Relaxed point defects in AgS (Pbca)

Each is one defect in a periodic cell, named by the atoms that it adds and removes. Nearby atoms may have rearranged, and its site needn't be the most stable one. Unless it was free, the lattice is the bulk crystal's, which may come from another functional.

One Ag vacancy (Ag31S32, charge -1), loosely relaxed in r2SCAN+rVV10:
63
Lattice="11.36 0 0 5.68 -7.4695 -7.4442 5.68 7.4695 -7.4442" pbc="T T T"
S 12.024 0.47 -14.21
S 17.721 0.466 -14.199
Ag 14.536 -1.007 -13.847
Ag 20.209 -1.031 -13.813
Ag 11.774 -1.09 -12.205
Ag 17.343 -1.007 -12.17
Ag 13.933 2.747 -12.139
S 9.215 0.465 -11.828
S 14.85 0.478 -11.819
S 12.003 -4.223 -10.47
S 17.708 -4.186 -10.487
S 19.23 -0.456 -10.466
S 12.026 3.268 -10.468
S 17.736 3.259 -10.478
S 13.517 -0.409 -10.429
Ag 8.808 -2.72 -10.154
Ag 14.459 -2.671 -10.15
Ag 11.136 0.984 -10.141
Ag 16.681 1.059 -10.11
Ag 8.796 4.736 -10.144
Ag 14.533 4.816 -10.074
Ag 13.92 -6.439 -8.467
Ag 11.688 -2.659 -8.513
Ag 17.333 -2.658 -8.499
Ag 8.208 1.051 -8.472
Ag 11.695 4.74 -8.446
Ag 17.19 4.649 -8.341
S 14.878 3.18 -8.173
S 9.183 -4.209 -8.129
S 14.875 -4.183 -8.145
S 10.723 -0.439 -8.104
S 16.333 -0.443 -8.147
S 9.208 3.275 -8.118
S 7.851 -3.277 -6.756
S 13.553 -3.255 -6.758
S 6.345 0.418 -6.77
S 12.084 0.47 -6.755
S 7.869 4.225 -6.766
S 13.594 4.184 -6.792
Ag 14.374 -0.881 -6.6
Ag 11.112 -4.723 -6.467
Ag 5.405 -4.737 -6.438
Ag 8.839 -1.038 -6.427
Ag 5.325 2.596 -6.361
Ag 11.1 2.679 -6.405
Ag 13.904 -4.78 -4.77
Ag 5.962 -1.048 -4.756
Ag 11.637 -1.045 -4.784
Ag 8.198 2.718 -4.768
Ag 13.888 2.669 -4.791
S 5.009 -3.288 -4.395
S 10.703 -3.289 -4.391
S 3.494 0.427 -4.408
S 9.162 0.48 -4.414
S 5.006 4.179 -4.418
S 10.694 4.207 -4.42
S 7.831 -0.451 -3.045
S 13.521 -0.488 -3.032
Ag 5.32 1.018 -2.677
Ag 11.049 1.044 -2.71
Ag 2.527 1.029 -1.043
S 5.04 -0.485 -0.675
S 10.7 -0.449 -0.702

One S vacancy (Ag32S31, charge -2), relaxed in r2SCAN+rVV10:
63
Lattice="11.36 0 0 5.68 -7.4695 -7.4442 5.68 7.4695 -7.4442" pbc="T T T"
S 17.787 0.47 -14.289
Ag 14.425 -0.963 -13.924
Ag 20.596 -1.067 -13.777
S 10.131 0.955 -12.584
Ag 18.11 -0.699 -12.183
Ag 13.72 2.678 -12.146
S 14.71 0.44 -11.906
Ag 11.334 -1.109 -11.843
Ag 19.578 2.122 -11.708
S 17.683 -4.147 -10.609
S 17.614 3.099 -10.634
S 12.185 -4.352 -10.456
S 13.461 -0.488 -10.468
S 11.957 3.351 -10.42
Ag 9.146 -2.73 -10.163
Ag 16.636 0.824 -10.199
Ag 14.64 -2.619 -10.072
Ag 10.745 1.109 -10.086
S 7.621 -0.858 -9.942
Ag 17.385 4.952 -8.986
Ag 8.151 1.204 -8.767
Ag 11.831 -2.648 -8.56
Ag 17.341 -2.563 -8.564
Ag 13.845 1.043 -8.448
Ag 11.759 4.776 -8.375
Ag 7.431 -6.442 -8.165
S 14.89 3.284 -8.19
S 8.968 -4.479 -8.145
S 14.912 -4.234 -8.132
S 10.713 -0.494 -8.131
S 9.125 3.336 -8.124
S 16.155 -0.383 -7.989
S 7.777 -3.336 -6.781
S 6.251 0.531 -6.765
Ag 5.588 2.969 -6.791
S 13.698 4.304 -6.758
Ag 11.041 -4.746 -6.717
S 13.524 -3.457 -6.729
Ag 8.615 -0.953 -6.675
S 11.999 0.46 -6.732
S 7.83 4.218 -6.695
Ag 5.592 -4.74 -6.539
Ag 11.046 2.708 -6.403
Ag 14.368 -1.202 -6.284
Ag 6.018 -1.001 -4.81
Ag 8.506 2.782 -4.652
Ag 13.925 2.752 -4.744
S 10.679 -3.375 -4.595
Ag 11.684 -1.081 -4.639
S 9.226 0.401 -4.516
S 10.777 4.409 -4.521
S 3.538 0.497 -4.421
S 5.156 3.976 -4.401
S 4.97 -3.143 -4.332
S 7.919 -0.49 -3.11
S 13.555 -0.398 -3.049
Ag 8.888 -2.736 -2.792
Ag 3.075 -2.675 -2.738
Ag 5.396 0.918 -2.676
Ag 10.984 1.127 -2.721
Ag 8.497 0.835 -0.983
S 11.072 -0.377 -0.697
S 5.014 -0.501 -0.641

One S vacancy (Ag32S31, charge -4), loosely relaxed in r2SCAN+rVV10:
63
Lattice="11.36 0 0 5.68 -7.4695 -7.4442 5.68 7.4695 -7.4442" pbc="T T T"
S 10.13 0.913 -12.711
Ag 18.31 -0.537 -12.259
Ag 11.412 -1.126 -11.97
S 14.82 0.545 -11.842
Ag 14.132 2.961 -11.834
Ag 19.669 2.163 -11.71
S 17.738 3.217 -10.604
S 12.024 -4.311 -10.354
S 13.509 -0.348 -10.448
S 12.127 3.361 -10.425
Ag 14.41 -2.671 -10.342
Ag 16.79 0.92 -10.259
Ag 10.826 1.122 -10.206
S 18.889 -1.128 -10.027
Ag 8.892 -3.161 -9.833
Ag 8.204 0.947 -9.067
Ag 17.175 -2.611 -8.601
Ag 11.767 -2.671 -8.482
Ag 6.74 4.748 -8.466
Ag 13.84 1.077 -8.351
S 9.139 3.021 -8.41
Ag 11.745 4.707 -8.351
S 14.89 -4.125 -8.224
S 10.706 -0.52 -8.155
Ag 7.198 -6.659 -8.132
S 16.156 -0.289 -8.053
S 14.963 3.283 -8.102
S 8.791 -4.73 -7.899
S 12.213 -6.882 -6.894
S 13.558 -3.366 -6.759
Ag 8.559 -0.985 -6.771
S 6.272 0.543 -6.796
S 7.679 -3.382 -6.653
S 11.911 0.522 -6.748
S 13.691 4.26 -6.72
Ag 5.504 -4.725 -6.594
Ag 10.963 -4.747 -6.605
Ag 10.693 2.717 -6.529
Ag 5.654 2.95 -6.538
Ag 14.954 6.359 -6.469
Ag 9.033 6.545 -6.532
Ag 14.413 -1.11 -6.34
S 7.316 4.969 -6.012
Ag 8.2 2.826 -5.054
Ag 5.979 -1.068 -4.954
Ag 11.801 -0.975 -4.71
Ag 13.84 2.681 -4.727
S 9.057 0.525 -4.628
S 10.662 4.32 -4.607
S 10.795 -3.244 -4.542
S 3.559 0.466 -4.403
S 5.095 -3.205 -4.321
S 4.845 3.937 -4.193
S 7.843 -0.44 -3.189
S 11.858 3.226 -3.244
S 13.626 -0.47 -3.01
Ag 5.5 0.823 -2.778
Ag 10.88 1.078 -2.797
Ag 3.329 -2.63 -2.63
Ag 9.279 -2.406 -2.497
S 10.846 -0.67 -1.058
Ag 8.524 0.927 -1.051
S 5.152 -0.483 -0.641

One interstitial Ag atom (Ag33S32, charge +1), relaxed in r2SCAN+rVV10:
65
Lattice="11.36 0 0 5.68 -7.4695 -7.4442 5.68 7.4695 -7.4442" pbc="T T T"
S 17.766 0.362 -14.277
S 11.852 0.477 -13.977
Ag 17.331 -1.059 -12.178
Ag 19.596 2.691 -12.175
Ag 11.652 -1.136 -12.114
S 9.135 0.432 -11.846
S 15.016 0.39 -11.818
S 17.683 -4.192 -10.506
S 13.567 -0.467 -10.537
S 19.16 -0.491 -10.485
S 12.005 3.214 -10.479
S 17.693 3.325 -10.473
S 12.014 -4.277 -10.447
Ag 8.768 -2.743 -10.265
Ag 10.991 1.007 -10.171
Ag 14.511 -2.685 -10.109
Ag 8.842 4.718 -10.087
Ag 16.768 1.113 -10.044
Ag 14.618 5.09 -9.605
Ag 13.862 1.084 -8.603
Ag 11.653 -2.756 -8.463
Ag 17.277 -2.688 -8.522
Ag 8.144 1.027 -8.524
Ag 11.74 4.709 -8.489
Ag 17.449 4.862 -8.516
S 10.721 -0.503 -8.19
S 14.855 -4.2 -8.14
S 9.202 -4.101 -8.09
S 16.364 -0.444 -8.121
S 9.18 3.198 -8.124
S 14.893 3.231 -8.049
S 13.509 -3.3 -6.763
S 7.789 -3.152 -6.801
S 12.056 0.424 -6.83
S 6.343 0.443 -6.743
S 7.844 4.124 -6.747
S 13.527 4.122 -6.675
Ag 14.429 -1.029 -6.57
Ag 8.854 -0.948 -6.481
Ag 11.091 2.648 -6.454
Ag 8.481 -6.008 -6.406
Ag 5.239 -4.748 -6.377
Ag 5.452 2.723 -6.45
Ag 14.477 6.39 -6.418
Ag 11.228 -4.886 -6.338
Ag 9.06 6.178 -6.337
Ag 6.042 -1.086 -4.781
Ag 11.595 -0.965 -4.742
Ag 13.898 2.567 -4.721
Ag 8.242 2.716 -4.668
S 10.739 -3.278 -4.491
S 3.539 0.335 -4.495
S 10.654 4.149 -4.466
Ag 8.364 -4 -4.379
S 5.001 -3.27 -4.379
S 9.262 0.474 -4.431
S 5.013 4.12 -4.38
S 13.538 -0.552 -3.112
S 7.899 -0.441 -3.093
Ag 5.375 0.949 -2.719
Ag 11.041 1.076 -2.582
Ag 2.587 1.406 -1.715
Ag 8.238 1.038 -1.078
S 5.042 -0.553 -0.73
S 10.744 -0.443 -0.646

One interstitial Ag atom (Ag33S32, charge -1), relaxed in r2SCAN+rVV10:
65
Lattice="11.36 0 0 5.68 -7.4695 -7.4442 5.68 7.4695 -7.4442" pbc="T T T"
S 17.782 0.441 -14.304
Ag 14.494 -0.816 -14.038
Ag 11.797 -1.055 -12.491
Ag 17.426 -1.091 -12.338
S 9.233 0.412 -11.955
S 15.037 0.33 -11.694
Ag 14.645 2.771 -10.664
S 19.258 -0.486 -10.572
S 11.969 -4.083 -10.48
S 13.533 -0.564 -10.506
S 17.845 3.348 -10.493
S 17.659 -4.248 -10.434
Ag 8.701 -2.804 -10.357
S 12.051 3.292 -10.436
Ag 11.145 0.94 -10.281
Ag 14.43 -2.852 -10.229
Ag 17.042 1.05 -10.159
Ag 8.312 1.007 -8.507
Ag 11.666 -2.668 -8.422
Ag 13.772 0.888 -8.444
Ag 17.299 -2.808 -8.326
S 9.291 -4.085 -8.231
S 16.389 -0.485 -8.236
S 10.644 -0.446 -8.171
S 9.251 3.291 -8.201
Ag 11.557 4.661 -8.24
Ag 17.377 4.913 -8.156
S 14.894 -4.169 -8.141
S 14.906 3.033 -8.027
S 6.392 -6.931 -6.908
S 6.381 0.434 -6.884
S 7.959 4.313 -6.869
S 13.543 -3.252 -6.78
S 7.951 -3.214 -6.824
S 13.612 4.192 -6.806
S 11.942 0.396 -6.722
Ag 14.984 6.405 -6.588
Ag 11.112 -4.825 -6.412
Ag 14.592 -1.066 -6.449
Ag 5.265 -4.878 -6.26
Ag 8.821 -1.019 -6.297
Ag 5.394 2.602 -6.318
Ag 10.966 2.59 -6.306
Ag 8.097 -5.496 -5.7
Ag 5.911 -1.055 -4.892
Ag 13.678 2.635 -4.862
Ag 8.052 2.846 -4.922
Ag 13.905 -4.837 -4.82
Ag 11.35 -0.907 -4.547
S 14.762 0.475 -4.509
S 9.081 0.686 -4.527
S 5.018 4.278 -4.474
S 5.056 -3.268 -4.402
S 10.768 -3.333 -4.445
S 10.703 4.192 -4.385
S 7.473 0.119 -3.279
S 13.485 -0.467 -3.099
Ag 3.099 -2.708 -2.822
Ag 8.027 -2.242 -2.65
Ag 5.116 1.182 -2.743
Ag 11.088 1.022 -2.266
S 10.022 -1.131 -1.606
Ag 2.535 1.173 -1.206
Ag 8.469 0.96 -0.977
S 5.069 -0.443 -0.783

One interstitial Ag atom (Ag33S32, charge -3), relaxed in r2SCAN+rVV10:
65
Lattice="11.36 0 0 5.68 -7.4695 -7.4442 5.68 7.4695 -7.4442" pbc="T T T"
S 17.718 0.375 -14.202
Ag 14.329 -0.747 -13.981
Ag 20.572 -0.944 -13.851
S 12.291 0.865 -13.73
Ag 11.73 -1.016 -12.266
Ag 17.27 -1.063 -12.133
S 9.121 0.527 -11.878
S 14.875 0.238 -11.579
Ag 8.752 -2.753 -10.575
S 11.991 -4.175 -10.469
S 19.203 -0.494 -10.535
Ag 14.321 2.753 -10.544
Ag 16.705 1.263 -10.413
S 11.862 3.286 -10.404
Ag 14.381 -2.941 -10.269
S 13.486 -0.634 -10.262
Ag 10.984 0.994 -10.137
Ag 8.797 4.818 -10.068
S 18.214 2.996 -9.915
Ag 16.906 -2.508 -8.851
S 8.919 -4.161 -8.495
Ag 8.221 1.179 -8.508
Ag 11.665 4.877 -8.445
Ag 17.666 4.907 -8.339
S 14.791 -4.352 -8.196
Ag 11.275 -3.066 -8.165
S 10.728 -0.565 -8.168
S 16.195 -0.27 -8.213
Ag 13.787 1.013 -8.224
S 14.918 3.247 -8.109
S 9.475 3.385 -7.971
S 7.534 -2.974 -7.415
S 6.286 0.439 -6.86
S 13.608 4.357 -6.853
S 13.472 -3.372 -6.844
S 11.983 0.209 -6.657
S 8.084 4.28 -6.658
Ag 5.372 -4.512 -6.615
Ag 8.776 -0.962 -6.571
Ag 5.515 2.744 -6.506
Ag 14.551 -1.202 -6.402
Ag 11.253 2.504 -6.443
Ag 11.201 -5.06 -5.82
Ag 8.347 -4.942 -5.757
S 10.045 -3.055 -5.151
Ag 5.941 -1.163 -4.959
Ag 13.821 2.633 -4.99
Ag 8.08 2.574 -4.858
Ag 13.762 -4.597 -4.651
Ag 11.991 -1.623 -4.574
S 9.019 0.408 -4.469
S 3.554 0.495 -4.496
S 10.595 4.126 -4.535
S 5.112 4.22 -4.499
S 4.93 -3.315 -4.423
S 7.65 -0.567 -3.176
S 11.984 3.218 -3.209
S 13.593 -0.401 -3.111
Ag 9.868 -2.291 -2.835
Ag 5.466 0.982 -2.789
Ag 10.948 1.053 -2.762
S 10.458 -0.687 -1.096
Ag 8.203 0.825 -1.082
Ag 2.008 1.068 -1.113
S 4.927 -0.36 -0.688

One interstitial Ag atom (Ag33S32, charge -2, atomic moments summing to 0.8 μB), relaxed in r2SCAN+rVV10:
65
Lattice="11.36 0 0 5.68 -7.4695 -7.4442 5.68 7.4695 -7.4442" pbc="T T T"
S 17.713 0.422 -14.221
Ag 14.362 -0.794 -14.034
S 12.24 0.763 -13.95
Ag 11.657 -1.003 -12.327
Ag 17.275 -1.08 -12.199
S 9.124 0.489 -11.927
S 14.801 0.359 -11.691
S 17.63 -4.226 -10.603
S 19.183 -0.508 -10.584
S 12.001 -4.139 -10.479
Ag 8.759 -2.736 -10.535
Ag 16.666 1.23 -10.476
Ag 14.341 2.873 -10.459
S 13.425 -0.541 -10.377
S 11.872 3.262 -10.386
Ag 14.398 -2.798 -10.212
Ag 10.914 0.998 -10.139
Ag 8.754 4.759 -10.136
S 18.258 2.863 -9.913
Ag 16.992 -2.611 -8.716
S 9.016 -4.15 -8.494
Ag 8.278 1.118 -8.488
Ag 17.582 4.772 -8.504
Ag 11.653 4.821 -8.373
Ag 13.835 0.959 -8.292
S 14.787 -4.286 -8.186
Ag 11.354 -3.021 -8.183
S 10.708 -0.549 -8.156
S 16.27 -0.343 -8.236
S 14.941 3.21 -8.045
S 9.461 3.403 -7.962
S 7.613 -3.147 -7.277
S 6.325 0.403 -6.86
S 13.475 -3.335 -6.8
S 13.59 4.286 -6.812
S 11.999 0.25 -6.689
S 8.019 4.293 -6.708
Ag 8.76 -1.024 -6.55
Ag 5.28 -4.609 -6.496
Ag 5.552 2.7 -6.467
Ag 14.757 6.48 -6.469
Ag 14.564 -1.161 -6.432
Ag 11.2 2.515 -6.395
Ag 11.147 -5.022 -5.858
Ag 8.225 -5.033 -5.645
S 10.038 -3.041 -5.08
Ag 5.959 -1.111 -4.88
Ag 13.789 2.616 -4.928
Ag 8.12 2.684 -4.812
Ag 13.725 -4.666 -4.692
Ag 11.923 -1.524 -4.574
S 3.569 0.492 -4.508
S 9.052 0.485 -4.495
S 10.586 4.149 -4.51
S 5.088 4.215 -4.507
S 4.976 -3.286 -4.4
S 7.729 -0.49 -3.153
S 13.616 -0.429 -3.136
Ag 9.799 -2.143 -2.818
Ag 5.465 1.024 -2.778
Ag 10.971 1.036 -2.739
Ag 2.2 1.101 -1.195
Ag 8.206 0.923 -1.09
S 10.539 -0.687 -1.007
S 4.974 -0.378 -0.722

One interstitial S atom (Ag32S33, charge +2), relaxed in r2SCAN+rVV10:
65
Lattice="11.36 0 0 5.68 -7.4695 -7.4442 5.68 7.4695 -7.4442" pbc="T T T"
S 17.911 0.08 -14.337
S 12.032 0.407 -14.182
Ag 14.592 -0.92 -13.92
Ag 17.253 -1.17 -12.246
Ag 11.648 -1.068 -12.193
S 9.101 0.476 -11.903
S 14.788 0.561 -11.876
S 19.096 -0.411 -10.552
S 12.021 3.15 -10.628
S 12.006 -4.159 -10.458
S 17.622 -4.199 -10.49
S 13.509 -0.441 -10.539
Ag 16.762 1.069 -10.434
S 17.886 3.286 -10.337
Ag 8.74 -2.656 -10.214
Ag 14.379 -2.719 -10.193
Ag 10.971 0.951 -10.16
Ag 8.944 4.785 -10.061
Ag 14.295 4.788 -9.875
Ag 17.059 -2.557 -8.683
Ag 11.631 4.591 -8.583
Ag 8.125 -6.373 -8.518
Ag 8.231 1.075 -8.54
Ag 11.463 -2.822 -8.381
Ag 13.844 0.931 -8.438
S 14.827 -4.196 -8.159
S 8.978 -4.131 -8.186
S 10.572 -0.521 -8.156
S 16.307 -0.31 -8.221
Ag 17.472 4.723 -8.246
S 9.279 3.248 -8.072
S 14.867 3.163 -8.092
S 7.511 -3.248 -6.975
S 11.959 0.374 -6.857
S 6.324 0.511 -6.858
S 13.504 -3.233 -6.817
S 13.517 4.099 -6.758
S 8.004 4.219 -6.695
Ag 5.364 -4.813 -6.544
Ag 8.597 -1.016 -6.534
Ag 14.569 -1.066 -6.37
Ag 11.19 2.646 -6.404
Ag 14.605 6.316 -6.397
Ag 5.391 2.699 -6.322
Ag 11.52 -5.299 -6.138
S 10.265 -3.387 -5.513
Ag 8.168 -4.623 -4.867
Ag 5.932 -1.049 -4.855
Ag 14.037 -4.664 -4.802
Ag 8.166 2.619 -4.743
Ag 13.864 2.674 -4.695
Ag 11.755 -0.508 -4.575
S 9.176 0.379 -4.463
S 4.983 -3.309 -4.45
S 3.591 0.47 -4.403
S 10.586 4.1 -4.44
S 4.963 4.205 -4.384
S 10.922 -2.78 -3.695
S 7.802 -0.505 -3.114
S 2.321 -0.46 -2.987
Ag 5.433 1.066 -2.657
Ag 10.892 1.163 -2.45
Ag 8.192 1.085 -1.186
S 5.065 -0.591 -0.795
S 10.722 -0.553 -0.667

One interstitial S atom (Ag32S33, charge -2), loosely relaxed in r2SCAN+rVV10:
65
Lattice="11.36 0 0 5.68 -7.4695 -7.4442 5.68 7.4695 -7.4442" pbc="T T T"
S 17.644 0.407 -14.235
Ag 14.547 -1.122 -13.662
S 11.555 0.734 -12.99
Ag 17.212 -1.04 -12.153
Ag 19.254 2.58 -12.247
Ag 11.786 -1.434 -12.021
S 20.342 0.433 -11.966
S 14.949 0.355 -11.672
S 12.066 3.285 -10.57
S 17.73 -4.219 -10.533
S 19.119 -0.538 -10.495
S 17.672 3.463 -10.448
S 12.008 -4.422 -10.305
S 13.692 -0.606 -10.286
Ag 11.105 0.975 -10.286
Ag 8.84 4.57 -10.311
Ag 9.014 -2.607 -10.198
Ag 16.818 1.214 -10.131
Ag 14.836 -2.671 -9.892
Ag 17.603 -2.422 -8.763
Ag 8.139 1.181 -8.729
Ag 11.879 4.874 -8.705
Ag 13.919 1.056 -8.448
Ag 11.519 -2.782 -8.316
S 10.788 -0.392 -8.248
S 16.395 -0.364 -8.175
S 9.192 3.295 -8.169
S 14.721 -4.318 -8.099
S 9.186 -4.029 -8.13
S 14.885 3.247 -8.134
Ag 6.31 5.56 -7.499
Ag 5.479 -4.377 -6.928
S 7.955 -2.851 -6.868
S 6.362 0.532 -6.786
S 12.071 0.471 -6.807
S 7.444 -5.97 -6.67
S 13.469 -3.273 -6.739
Ag 5.498 2.848 -6.658
Ag 11.236 2.808 -6.703
S 13.573 4.163 -6.735
Ag 14.564 -1.095 -6.551
Ag 8.877 -0.613 -6.632
S 7.971 4.073 -6.631
Ag 14.666 6.401 -6.486
Ag 10.901 -4.911 -6.403
Ag 5.878 -1.145 -4.945
Ag 13.932 2.703 -4.682
Ag 8.458 -4.569 -4.6
Ag 11.319 -0.706 -4.566
S 5.01 -3.379 -4.518
S 10.69 -3.21 -4.49
S 3.501 0.423 -4.532
S 9.087 0.55 -4.467
S 10.706 4.076 -4.505
Ag 8.314 2.877 -4.364
S 5.071 3.912 -4.327
S 13.518 -0.682 -3.354
S 7.678 -0.469 -3.28
Ag 5.32 0.786 -2.763
Ag 8.986 -2.559 -2.633
Ag 11.093 1.254 -2.162
S 10.284 -0.792 -1.206
Ag 2.261 0.281 -1.191
Ag 8.163 0.867 -1.085
S 4.965 -0.58 -0.69

One interstitial S atom (Ag32S33, charge +1, atomic moments summing to 0.8 μB), loosely relaxed in r2SCAN+rVV10:
65
Lattice="11.36 0 0 5.68 -7.4695 -7.4442 5.68 7.4695 -7.4442" pbc="T T T"
S 17.903 0.086 -14.345
S 12.036 0.415 -14.19
Ag 14.593 -0.974 -13.906
Ag 17.264 -1.156 -12.231
Ag 11.638 -1.06 -12.199
S 9.111 0.481 -11.915
S 14.78 0.525 -11.893
S 19.114 -0.42 -10.557
S 12.021 3.169 -10.601
S 17.628 -4.2 -10.513
S 13.502 -0.463 -10.534
S 12.01 -4.158 -10.443
Ag 16.724 1.088 -10.424
S 17.89 3.27 -10.295
Ag 8.734 -2.667 -10.223
Ag 14.402 -2.726 -10.205
Ag 10.971 0.968 -10.151
Ag 8.951 4.802 -10.069
Ag 14.287 4.796 -9.891
Ag 17.082 -2.536 -8.696
Ag 8.215 1.069 -8.559
Ag 8.164 -6.387 -8.496
Ag 13.819 0.965 -8.487
Ag 11.641 4.601 -8.544
Ag 11.483 -2.85 -8.336
S 14.853 -4.193 -8.164
S 8.997 -4.131 -8.196
S 10.585 -0.536 -8.17
S 16.296 -0.297 -8.241
Ag 17.438 4.72 -8.222
S 9.254 3.243 -8.092
S 14.854 3.174 -8.096
S 7.519 -3.237 -6.991
S 11.966 0.373 -6.863
S 6.315 0.514 -6.862
S 13.535 -3.237 -6.807
S 13.518 4.109 -6.738
S 7.981 4.194 -6.696
Ag 5.386 -4.805 -6.527
Ag 8.613 -1.014 -6.536
Ag 14.571 -1.048 -6.391
Ag 11.15 2.626 -6.43
Ag 14.616 6.317 -6.394
Ag 5.361 2.687 -6.314
Ag 11.483 -5.323 -6.093
S 10.284 -3.364 -5.508
Ag 8.169 -4.638 -4.854
Ag 5.946 -1.053 -4.874
Ag 14.007 -4.651 -4.767
Ag 8.151 2.611 -4.734
Ag 13.857 2.654 -4.71
Ag 11.761 -0.517 -4.591
S 4.991 -3.305 -4.453
S 9.175 0.381 -4.468
S 10.59 4.1 -4.467
S 3.596 0.473 -4.413
S 4.977 4.202 -4.377
S 10.937 -2.783 -3.673
S 7.797 -0.493 -3.115
S 2.326 -0.448 -2.986
Ag 5.43 1.067 -2.659
Ag 10.894 1.169 -2.463
Ag 8.195 1.094 -1.177
S 5.046 -0.586 -0.795
S 10.723 -0.538 -0.675

One interstitial S atom (Ag32S33, charge -1, atomic moments summing to 0.8 μB), relaxed in r2SCAN+rVV10:
65
Lattice="11.36 0 0 5.68 -7.4695 -7.4442 5.68 7.4695 -7.4442" pbc="T T T"
S 17.666 0.38 -14.223
Ag 14.554 -1.141 -13.696
S 11.438 0.708 -13.035
Ag 19.285 2.594 -12.221
Ag 11.863 -1.457 -12.068
Ag 17.167 -1.039 -12.124
S 20.296 0.408 -11.895
S 14.957 0.385 -11.731
S 12.071 3.268 -10.55
S 17.72 -4.246 -10.525
S 19.076 -0.591 -10.468
Ag 11.106 0.945 -10.358
S 17.662 3.439 -10.441
S 12.024 -4.407 -10.334
S 13.688 -0.556 -10.338
Ag 8.802 4.598 -10.258
Ag 9.02 -2.647 -10.229
Ag 16.793 1.207 -10.081
Ag 14.82 -2.626 -9.888
Ag 17.626 -2.448 -8.763
Ag 8.123 1.175 -8.733
Ag 11.854 4.856 -8.652
Ag 13.93 1.075 -8.456
Ag 11.537 -2.752 -8.386
S 10.782 -0.382 -8.276
S 16.384 -0.411 -8.16
S 9.232 3.262 -8.165
S 14.712 -4.301 -8.109
S 9.209 -4.071 -8.145
S 14.885 3.271 -8.114
Ag 6.379 5.477 -7.606
S 8.025 -2.859 -6.884
Ag 5.403 -4.213 -6.83
S 6.362 0.489 -6.78
S 12.071 0.452 -6.824
S 13.439 -3.291 -6.74
Ag 5.512 2.812 -6.68
Ag 11.285 2.793 -6.667
S 13.603 4.241 -6.723
S 7.281 -5.891 -6.616
Ag 8.888 -0.588 -6.629
S 8.004 4.033 -6.633
Ag 14.521 -1.091 -6.531
Ag 14.824 6.486 -6.488
Ag 10.972 -4.893 -6.439
Ag 5.848 -1.106 -4.891
Ag 8.439 -4.546 -4.651
Ag 13.919 2.705 -4.716
Ag 11.375 -0.798 -4.646
S 4.999 -3.352 -4.452
S 10.683 -3.237 -4.48
S 3.494 0.429 -4.51
S 10.708 4.066 -4.497
S 9.114 0.517 -4.427
S 5.093 3.911 -4.37
Ag 8.365 2.864 -4.332
S 13.515 -0.643 -3.295
S 7.684 -0.473 -3.248
Ag 5.307 0.831 -2.726
Ag 8.949 -2.577 -2.631
Ag 11.029 1.186 -2.301
S 10.331 -0.836 -1.225
Ag 2.2 0.405 -1.151
Ag 8.169 0.868 -1.059
S 4.953 -0.56 -0.67

Ag in place of one S atom (Ag33S31, charge +1), relaxed in r2SCAN+rVV10:
64
Lattice="11.36 0 0 5.68 -7.4695 -7.4442 5.68 7.4695 -7.4442" pbc="T T T"
S 17.75 0.435 -14.198
Ag 12.603 0.58 -13.657
Ag 17.292 -1.027 -12.204
S 14.572 0.427 -12.067
Ag 19.59 2.78 -12.097
S 9.139 0.481 -11.858
Ag 11.25 -1.058 -11.713
S 17.672 -4.201 -10.614
S 12.009 -4.319 -10.517
S 13.453 -0.536 -10.536
S 19.162 -0.504 -10.515
S 11.97 3.244 -10.473
S 17.616 3.296 -10.544
Ag 8.871 -2.71 -10.129
Ag 14.526 -2.718 -10.121
Ag 8.855 4.796 -10.005
Ag 14.58 4.804 -10.032
Ag 10.86 1.151 -9.917
Ag 16.701 1.16 -9.888
Ag 17.422 -2.492 -8.868
Ag 17.373 5.035 -8.711
Ag 11.697 -2.723 -8.601
Ag 13.779 1.054 -8.618
Ag 8.117 0.996 -8.517
Ag 11.79 4.79 -8.506
S 14.849 -4.257 -8.133
S 9.146 -4.231 -8.117
S 10.671 -0.552 -8.076
S 16.334 -0.488 -8.098
S 9.165 3.175 -8.145
S 14.862 3.208 -8.143
S 7.819 -3.259 -6.774
S 13.49 -3.335 -6.78
Ag 5.511 -4.302 -6.694
S 6.313 0.418 -6.72
S 12.04 0.374 -6.747
Ag 5.541 2.824 -6.696
S 7.846 4.093 -6.749
S 13.582 4.187 -6.745
Ag 11.13 -4.774 -6.533
Ag 14.382 -1.042 -6.53
Ag 11.162 2.669 -6.548
Ag 9.019 6.223 -6.547
Ag 8.756 -0.971 -6.398
Ag 14.728 6.335 -6.411
Ag 8.167 -4.656 -4.704
Ag 6.033 -1.089 -4.719
Ag 8.263 2.68 -4.7
Ag 13.927 2.659 -4.73
Ag 11.466 -0.956 -4.572
S 10.59 -3.331 -4.503
S 3.483 0.375 -4.487
S 4.974 4.02 -4.458
S 10.63 4.173 -4.537
S 4.951 -3.289 -4.383
S 9.241 0.454 -4.328
S 13.51 -0.534 -3.104
S 7.887 -0.489 -2.996
Ag 5.293 0.947 -2.741
Ag 11.048 1.157 -2.348
Ag 2.505 1.12 -1.311
Ag 8.332 0.906 -0.945
S 5.087 -0.488 -0.703
S 10.996 -0.274 -0.333
